Relaxed structures: Fm-3m LiI(110) on Imma Zn2SnO4(010) [spinel (110)]

2 cells of LiI(110) on 1 of Zn2SnO4(010), with [001] along [100]; the film is strained by +2.6% and +0.2% in the plane and −0.5% along its normal. The learned potential PET-MAD placed the film on the substrate, for up to three pairs of terminations. DFT then relaxed up to 6 Å on each side of the interface, with the rest of the substrate held and the rest of the film rigid, and the same atoms of each slab alone.

The interface (18 I, 18 Li, 64 O, 16 Sn and 32 Zn atoms), relaxed in r2SCAN+rVV10:
148
Lattice="5.9844 0 0 0 8.6596 0 0 0 56" pbc="T T F"
O 1.538 4.571 6.961
O 4.448 4.571 6.959
O 1.453 8.418 6.959
O 4.529 8.416 6.96
Zn 1.496 6.496 7.197
Zn 4.489 6.494 7.195
Zn 2.992 0.754 7.39
Zn 0.001 3.574 7.39
Sn 0 0.033 8.35
Sn 2.994 4.294 8.351
O 5.983 2.065 8.536
O 2.991 2.263 8.537
O 2.993 6.356 8.509
O 0.001 6.633 8.509
O 1.391 0.06 9.997
O 4.593 0.06 9.997
O 1.601 4.268 9.997
O 4.385 4.269 9.998
Zn 1.496 2.165 10.051
Zn 4.488 2.165 10.051
Zn 0 5.482 10.084
Zn 2.993 7.506 10.084
O 5.983 2.042 11.476
O 2.991 2.287 11.477
Sn 0 0 11.556
Sn 2.992 4.33 11.556
O 2.992 6.368 11.662
O 0 6.622 11.662
Zn 2.992 1.222 13.115
Zn 0 3.108 13.115
O 1.593 4.335 13.115
O 4.391 4.335 13.115
Zn 1.496 6.495 13.115
Zn 4.488 6.495 13.115
O 1.399 8.654 13.115
O 4.585 8.654 13.115
O 2.992 6.368 14.569
O 0 6.622 14.569
Sn 0 0 14.674
Sn 2.992 4.33 14.674
O 0 2.038 14.78
O 2.992 2.292 14.78
O 1.399 0.006 16.233
O 4.585 0.006 16.233
Zn 1.496 2.165 16.233
Zn 4.488 2.165 16.233
O 1.593 4.324 16.233
O 4.391 4.324 16.233
Zn 0 5.552 16.233
Zn 2.992 7.438 16.233
O 0 2.038 17.687
O 2.992 2.292 17.687
Sn 0 0 17.792
Sn 2.992 4.33 17.792
O 2.992 6.368 17.898
O 0 6.622 17.898
Zn 2.992 1.222 19.351
Zn 0 3.108 19.351
O 1.593 4.335 19.351
O 4.391 4.335 19.351
Zn 1.496 6.495 19.351
Zn 4.488 6.495 19.351
O 1.399 8.654 19.351
O 4.585 8.654 19.351
O 2.992 6.368 20.805
O 0 6.622 20.805
Sn 0 0 20.91
Sn 2.992 4.33 20.91
O 0 2.038 21.016
O 2.992 2.292 21.016
O 1.399 0.006 22.469
O 4.585 0.006 22.469
Zn 1.496 2.165 22.469
Zn 4.488 2.165 22.469
O 1.593 4.324 22.469
O 4.391 4.324 22.469
Zn 0 5.552 22.469
Zn 2.992 7.438 22.469
O 0 2.038 23.923
O 2.992 2.292 23.923
Sn 0 0 24.028
Sn 2.992 4.33 24.028
O 2.992 6.368 24.134
O 0 6.622 24.134
O 1.404 0.006 25.576
O 4.59 0.012 25.585
Zn 2.994 1.232 25.594
Zn 5.982 3.098 25.595
O 1.588 4.324 25.575
O 4.386 4.318 25.586
Zn 1.496 6.495 25.581
Zn 4.488 6.495 25.58
O 2.99 6.338 27.011
O 0.001 6.652 27.01
Sn 0.016 0.032 27.127
Sn 2.975 4.298 27.127
O 0.012 2.059 27.292
O 2.978 2.272 27.291
O 1.513 0.001 28.644
O 1.476 4.331 28.643
Zn 4.486 2.165 28.745
O 4.315 4.359 28.703
Zn 5.862 5.584 28.655
Zn 3.111 7.407 28.656
O 4.66 8.631 28.703
Zn 1.494 2.166 28.802
O 5.902 1.795 30.232
O 3.063 2.534 30.229
Sn 2.763 4.507 30.2
Sn 0.225 8.483 30.201
O 3.084 6.415 30.35
O 5.897 6.574 30.349
Li 4.477 2.158 31.476
Li 4.492 6.49 31.573
I 1.787 0.012 32.525
I 1.208 4.324 32.528
I 4.487 2.169 34.365
I 4.49 6.499 34.406
Li 1.491 2.167 34.517
Li 1.502 6.499 34.501
Li 4.49 0.012 36.4
Li 4.487 4.326 36.4
I 1.495 0.007 36.518
I 1.497 4.331 36.518
Li 1.496 2.17 38.582
I 4.489 2.17 38.582
Li 1.496 6.5 38.582
I 4.489 6.5 38.582
I 1.496 0.005 40.682
Li 4.489 0.005 40.682
I 1.496 4.335 40.682
Li 4.489 4.335 40.682
Li 1.496 2.17 42.783
I 4.489 2.17 42.783
Li 1.496 6.5 42.783
I 4.489 6.5 42.783
Li 4.486 0.011 44.75
Li 4.486 4.341 44.75
I 1.498 0.003 44.847
I 1.498 4.333 44.847
I 4.49 2.174 46.899
I 4.49 6.504 46.899
Li 1.498 2.178 47.204
Li 1.498 6.508 47.204
Li 4.487 0.009 48.624
Li 4.487 4.339 48.624
I 1.492 0.011 49.075
I 1.492 4.34 49.075

The strained slab of Fm-3m LiI(110) alone (18 I and 18 Li atoms), relaxed in r2SCAN+rVV10:
36
Lattice="5.9844 0 0 0 8.6596 0 0 0 30.24" pbc="T T F"
I 1.496 0.002 6.727
I 1.501 4.327 6.727
Li 4.51 0.006 7.179
Li 4.417 4.335 7.181
Li 1.494 2.163 8.617
Li 1.494 6.492 8.595
I 4.492 2.171 8.909
I 4.484 6.501 8.908
I 1.496 0.012 10.952
Li 4.484 0.015 11.043
I 1.496 4.339 10.955
Li 4.483 4.346 11.049
Li 1.497 2.176 13.02
I 4.489 2.176 13.02
Li 1.497 6.506 13.02
I 4.489 6.506 13.02
I 1.497 0.011 15.12
Li 4.489 0.011 15.12
I 1.497 4.341 15.12
Li 4.489 4.341 15.12
Li 1.497 2.176 17.22
I 4.489 2.176 17.22
Li 1.497 6.506 17.22
I 4.489 6.506 17.22
Li 4.487 0.017 19.187
Li 4.487 4.347 19.187
I 1.498 0.009 19.284
I 1.498 4.339 19.284
I 4.491 2.18 21.336
I 4.491 6.51 21.336
Li 1.498 2.184 21.642
Li 1.498 6.514 21.642
Li 4.487 0.015 23.061
Li 4.487 4.345 23.061
I 1.493 0.017 23.513
I 1.493 4.346 23.513

The interface (18 I, 18 Li, 64 O, 16 Sn and 32 Zn atoms), relaxed in r2SCAN+rVV10:
148
Lattice="5.9844 0 0 0 8.6596 0 0 0 56" pbc="T T F"
O 0.005 2.157 6.841
O 2.995 2.173 6.837
O 2.994 6.004 6.931
O 0.005 6.984 6.934
Sn 0.003 0.271 7.078
Sn 2.993 4.059 7.077
Zn 1.502 6.497 8.317
Zn 4.493 6.492 8.315
O 1.439 0.024 8.554
O 4.549 0.022 8.552
Zn 2.995 1.258 8.57
Zn 0.001 3.07 8.573
O 1.557 4.306 8.552
O 4.429 4.306 8.553
O 2.991 6.412 9.869
O 5.983 6.577 9.869
Sn 2.993 4.396 10.093
Sn 0 8.593 10.093
O 0 1.984 10.208
O 2.993 2.345 10.205
Zn 1.499 2.163 11.623
Zn 4.491 2.166 11.624
O 1.59 4.351 11.633
O 4.395 4.352 11.634
Zn 0.001 5.582 11.593
Zn 2.993 7.408 11.593
O 1.402 8.638 11.633
O 4.583 8.639 11.633
O 0 2.038 13.076
O 2.992 2.292 13.076
Sn 0 0 13.181
Sn 2.992 4.33 13.181
O 2.992 6.368 13.287
O 0 6.622 13.287
Zn 2.992 1.222 14.74
Zn 0 3.108 14.74
O 1.593 4.335 14.74
O 4.391 4.335 14.74
Zn 1.496 6.495 14.74
Zn 4.488 6.495 14.74
O 1.399 8.654 14.74
O 4.585 8.654 14.74
O 2.992 6.368 16.194
O 0 6.622 16.194
Sn 0 0 16.299
Sn 2.992 4.33 16.299
O 0 2.038 16.405
O 2.992 2.292 16.405
O 1.399 0.006 17.858
O 4.585 0.006 17.858
Zn 1.496 2.165 17.858
Zn 4.488 2.165 17.858
O 1.593 4.324 17.858
O 4.391 4.324 17.858
Zn 0 5.552 17.858
Zn 2.992 7.438 17.858
O 0 2.038 19.312
O 2.992 2.292 19.312
Sn 0 0 19.417
Sn 2.992 4.33 19.417
O 2.992 6.368 19.523
O 0 6.622 19.523
Zn 2.992 1.222 20.976
Zn 0 3.108 20.976
O 1.593 4.335 20.976
O 4.391 4.335 20.976
Zn 1.496 6.495 20.976
Zn 4.488 6.495 20.976
O 1.399 8.654 20.976
O 4.585 8.654 20.976
O 2.992 6.368 22.43
O 0 6.622 22.43
Sn 0 0 22.535
Sn 2.992 4.33 22.535
O 0 2.038 22.641
O 2.992 2.292 22.641
O 1.399 0.006 24.094
O 4.585 0.006 24.094
Zn 1.496 2.165 24.094
Zn 4.488 2.165 24.094
O 1.593 4.324 24.094
O 4.391 4.324 24.094
Zn 0 5.552 24.094
Zn 2.992 7.438 24.094
O 5.983 2.037 25.533
O 2.993 2.297 25.539
Sn 2.994 4.334 25.65
Sn 0 0.005 25.663
O 2.994 6.369 25.742
O 0 6.625 25.743
Zn 0.008 3.154 27.144
Zn 2.989 1.193 27.157
O 1.607 4.36 27.203
O 4.392 4.361 27.203
Zn 1.482 6.489 27.172
Zn 4.507 6.489 27.167
O 1.391 8.629 27.21
O 4.593 8.631 27.233
O 3.004 6.378 28.614
O 5.977 6.606 28.678
O 0.002 2.058 28.77
O 3.029 2.291 28.799
Sn 3.008 4.346 28.797
Sn 5.983 8.641 28.848
Zn 2.97 7.88 29.742
Zn 1.492 2.186 30.124
Zn 4.558 2.237 30.13
Zn 0.015 5.285 30.131
O 1.465 0.207 30.19
O 4.514 0.201 30.283
O 1.624 4.189 30.261
O 4.371 4.22 30.329
Li 2.951 4.527 31.687
Li 4.852 8.592 32.086
I 0.501 6.478 32.503
I 0.263 2.236 32.621
I 3.417 0.029 34.505
I 3.346 4.373 34.513
Li 0.284 4.462 34.607
Li 0.562 0.109 34.779
Li 3.413 2.219 36.499
Li 3.396 6.539 36.497
I 0.399 6.571 36.636
I 0.406 2.252 36.653
Li 0.404 0.081 38.713
I 3.396 0.081 38.713
Li 0.404 4.411 38.713
I 3.396 4.411 38.713
I 0.404 2.246 40.814
Li 3.396 2.246 40.814
I 0.404 6.575 40.814
Li 3.396 6.575 40.814
Li 0.404 0.081 42.914
I 3.396 0.081 42.914
Li 0.404 4.411 42.914
I 3.396 4.411 42.914
Li 3.394 2.252 44.881
Li 3.394 6.582 44.881
I 0.406 2.244 44.978
I 0.406 6.574 44.978
I 3.398 0.085 47.03
I 3.398 4.415 47.03
Li 0.406 0.089 47.336
Li 0.406 4.419 47.336
Li 3.395 2.25 48.755
Li 3.395 6.58 48.755
I 0.4 2.251 49.207
I 0.4 6.581 49.207
